Relaxed crystal structures

Ba2PtCuP2 (P-6m2), relaxed in r2SCAN+rVV10:
{"group": "P-6m2", "cell": {"a": 4.156, "c": 9.415}, "sites": [["Ba", "2g", 0, 0, 0.2497], ["Pt", "1c", "1/3", "2/3", 0], ["P", "1e", "2/3", "1/3", 0], ["Cu", "1f", "2/3", "1/3", 0.5], ["P", "1d", "1/3", "2/3", 0.5]]}

KBaCu2P2 (P-3m1), relaxed in r2SCAN+rVV10:
{"group": "P-3m1", "cell": {"a": 4.005, "c": 9.759}, "sites": [["Ba", "1a", 0, 0, 0], ["K", "1b", 0, 0, 0.5], ["Cu", "2d", "1/3", "2/3", 0.2494], ["P", "2d", "1/3", "2/3", 0.7577]]}

BaCuZnP2 (I-4m2), relaxed in PBEsol:
{"group": "I-4m2", "cell": {"a": 3.961, "c": 12.257}, "sites": [["Ba", "2a", 0, 0, 0], ["Cu", "2c", 0, 0.5, 0.25], ["Zn", "2d", 0, 0.5, 0.75], ["P", "4e", 0, 0, 0.36]]}

BaNiP (P63/mmc), relaxed in r2SCAN+rVV10:
{"group": "P6_3/mmc", "cell": {"a": 3.953, "c": 9.626}, "sites": [["Ba", "2a", 0, 0, 0], ["Ni", "2c", "1/3", "2/3", 0.25], ["P", "2d", "1/3", "2/3", 0.75]]}

BaNi2P4 (I4/mmm), relaxed in PBEsol:
{"group": "I4/mmm", "cell": {"a": 6.511, "c": 5.666}, "sites": [["Ba", "2a", 0, 0, 0], ["Ni", "4d", 0, 0.5, 0.25], ["P", "8j", 0.2574, 0.5, 0]]}

KBa2Cu3P3 (P-6m2), relaxed in r2SCAN+rVV10:
{"group": "P-6m2", "cell": {"a": 4.06, "c": 14.367}, "sites": [["K", "1b", 0, 0, 0.5], ["Ba", "2g", 0, 0, 0.1679], ["Cu", "1c", "1/3", "2/3", 0], ["P", "1e", "2/3", "1/3", 0], ["Cu", "2i", "2/3", "1/3", 0.3318], ["P", "2h", "1/3", "2/3", 0.3257]]}

KBa2Cu3P3 (P-6m2), relaxed in PBEsol:
{"group": "P-6m2", "cell": {"a": 4.032, "c": 14.321}, "sites": [["K", "1b", 0, 0, 0.5], ["Ba", "2g", 0, 0, 0.167], ["Cu", "1c", "1/3", "2/3", 0], ["P", "1e", "2/3", "1/3", 0], ["Cu", "2i", "2/3", "1/3", 0.3296], ["P", "2h", "1/3", "2/3", 0.3238]]}

Ba2P (R-3m), relaxed in r2SCAN+rVV10:
{"group": "R-3m", "cell": {"a": 4.626, "c": 24.267}, "sites": [["P", "3a", 0, 0, 0], ["Ba", "6c", 0, 0, 0.2629]]}

Ba2PtCuP2 (Pmm2), relaxed in PBEsol:
{"group": "Pmm2", "cell": {"a": 4.081, "b": 4.699, "c": 7.16}, "sites": [["Ba", "1a", 0, 0, 0], ["Ba", "1c", 0.5, 0, 0.4955], ["Pt", "1b", 0, 0.5, 0.3311], ["P", "1b", 0, 0.5, 0.6694], ["Cu", "1d", 0.5, 0.5, 0.8296], ["P", "1d", 0.5, 0.5, 0.1575]]}

BaIr2P2 (I4/mmm), relaxed in PBEsol:
{"group": "I4/mmm", "cell": {"a": 3.937, "c": 12.521}, "sites": [["Ba", "2a", 0, 0, 0], ["Ir", "4d", 0, 0.5, 0.25], ["P", "4e", 0, 0, 0.353]]}

Na2BaCu3P3 (P-6m2), relaxed in r2SCAN+rVV10:
{"group": "P-6m2", "cell": {"a": 3.918, "c": 13.28}, "sites": [["Ba", "1b", 0, 0, 0.5], ["Na", "2g", 0, 0, 0.157], ["Cu", "1c", "1/3", "2/3", 0], ["P", "1e", "2/3", "1/3", 0], ["Cu", "2i", "2/3", "1/3", 0.3109], ["P", "2h", "1/3", "2/3", 0.3208]]}
